Relaxed structures from a DFT study of La in place of Zr paired with a vacancy of O at the 180° domain wall on (010) in polar orthorhombic (Pca21) ZrO2

They can include metastable forms and reference structures, such as a clean host or a free molecule. Learned potentials proposed many of the starting structures, and made any amorphous part.

The defect with the wall at one place (LaO111Zr55, charge +1), relaxed in r2SCAN+rVV10:
167
Lattice="5.0826 5.2714 0 -5.0826 5.2714 0 0.0007 0.0002 35.3542" pbc="T T T"
O -1.212 1.376 0.229
O -3.755 6.528 0.231
O 1.328 6.529 0.231
O -1.212 6.647 0.229
Zr 0.088 2.814 1.153
Zr -2.453 5.096 1.156
Zr 2.629 5.097 1.156
Zr 0.088 8.085 1.153
O -3.099 3.311 2.125
O 1.984 3.311 2.125
O -0.556 4.605 2.125
O -0.556 9.877 2.124
O -0.542 1.975 2.902
O -3.081 5.947 2.904
O 2.001 5.948 2.903
O -0.543 7.246 2.902
Zr 0.111 0.181 3.847
Zr 0.11 5.453 3.847
Zr -2.43 7.745 3.849
Zr 2.653 7.746 3.85
O -1.165 3.889 4.827
O -3.706 4.044 4.827
O 1.377 4.045 4.825
O -1.166 9.16 4.826
O -1.155 1.248 5.237
O -1.155 6.52 5.24
O -3.698 6.686 5.238
O 1.385 6.686 5.238
Zr 0.105 2.818 6.178
Zr -2.438 5.122 6.182
Zr 2.644 5.122 6.18
Zr 0.104 8.089 6.18
O -3.129 3.352 7.19
O 1.956 3.35 7.186
O -0.583 4.595 7.191
O -0.585 9.867 7.185
O -0.572 1.969 7.912
O -3.105 5.978 7.917
O 1.97 5.981 7.917
O -0.567 7.247 7.921
Zr 0.115 0.19 8.868
Zr 0.115 5.464 8.872
Zr -2.426 7.772 8.875
Zr 2.657 7.759 8.871
O -1.161 3.889 9.877
O -3.702 4.06 9.882
O 1.381 4.078 9.87
O -1.164 9.171 9.876
O -1.142 1.25 10.262
O -1.141 6.528 10.28
O -3.688 6.71 10.258
O 1.403 6.714 10.287
Zr 0.109 2.821 11.208
Zr -2.428 5.132 11.201
Zr 2.651 5.15 11.223
Zr 0.113 8.109 11.215
O 1.946 3.375 12.208
O -0.606 9.87 12.239
O -3.151 3.386 12.287
O -0.595 4.598 12.252
O -0.609 1.986 12.933
O -3.114 6.011 12.902
O 1.977 5.996 13
O -0.538 7.251 12.968
Zr 0.152 0.213 13.894
Zr -2.421 2.512 13.949
Zr 0.116 5.468 13.906
Zr -2.407 7.778 13.86
O 1.405 4.008 14.893
O -1.131 9.218 14.945
O -1.131 3.938 15.008
O -3.672 4.104 15.034
O 1.372 1.519 15.173
O -1.088 1.266 15.286
O -1.216 6.472 15.268
O 1.38 6.727 15.382
Zr 0.203 2.904 16.223
Zr 2.701 5.173 16.243
Zr -0.019 8.021 16.318
Zr -2.461 5.167 16.358
O 1.126 4.392 17.37
O 3.657 3.82 17.502
O -1.283 3.987 17.624
O -3.493 6.671 17.628
O 1.322 8.908 17.582
O 3.249 6.506 17.764
O -0.694 6.685 17.827
La 0.027 0.051 18.915
Zr 0.096 5.169 19.031
Zr -2.415 2.673 19.062
Zr -2.258 7.668 19.093
O 1.541 4.009 20.001
O -1.024 3.784 20.107
O 1.318 6.64 20.078
O -3.568 4.035 20.201
O -1.081 8.923 20.213
O -1.157 6.377 20.343
O -3.619 6.688 20.414
O -1.236 1.331 20.508
Zr 0.184 2.71 21.494
Zr 2.741 5.05 21.453
Zr -2.384 5.112 21.515
Zr 0.251 7.954 21.473
O 1.991 3.308 22.447
O -0.529 4.548 22.41
O -0.524 9.827 22.421
O -3.068 3.285 22.461
O 1.904 5.987 23.047
O -0.623 7.162 23.118
O -0.557 1.916 23.202
O -3.139 5.94 23.176
Zr 0.093 5.409 24.148
Zr 0.095 0.13 24.173
Zr -2.452 7.712 24.173
Zr 2.651 7.7 24.18
O 1.332 3.877 25.086
O -1.209 3.985 25.082
O 1.336 9.131 25.095
O -1.211 9.247 25.085
O -1.173 6.503 25.516
O 3.902 6.49 25.539
O -3.719 6.621 25.538
O 1.366 6.605 25.496
Zr 0.062 2.787 26.481
Zr -2.479 5.071 26.483
Zr 2.602 5.062 26.491
Zr 0.064 8.051 26.478
O -1.838 3.276 27.425
O -4.382 4.578 27.428
O 0.703 4.578 27.43
O -1.834 8.545 27.427
O 0.697 1.941 28.207
O -1.84 5.924 28.204
O 3.237 5.92 28.212
O 0.708 7.205 28.196
Zr 0.045 0.15 29.176
Zr 0.046 5.422 29.179
Zr -2.498 7.716 29.18
Zr 2.588 7.717 29.178
O 1.311 3.862 30.123
O -1.231 4.011 30.122
O 3.852 4.01 30.122
O 1.311 9.132 30.122
O -1.226 1.375 30.547
O -3.768 6.499 30.545
O 1.314 6.501 30.544
O -1.226 6.646 30.544
Zr 0.041 2.794 31.504
Zr -2.5 5.085 31.506
Zr 2.584 5.086 31.506
Zr 0.041 8.067 31.504
O -1.85 3.294 32.46
O -4.394 4.592 32.459
O 0.688 4.593 32.459
O -1.851 8.565 32.46
O 0.699 1.96 33.242
O -1.844 5.931 33.241
O 3.238 5.931 33.242
O 0.699 7.232 33.241
Zr 0.056 0.172 34.198
Zr 0.056 5.444 34.197
Zr -2.485 7.725 34.2
Zr 2.597 7.725 34.201
O -1.186 3.893 35.135
O -3.726 4.01 35.133
O 1.357 4.01 35.133
O -1.186 9.165 35.135
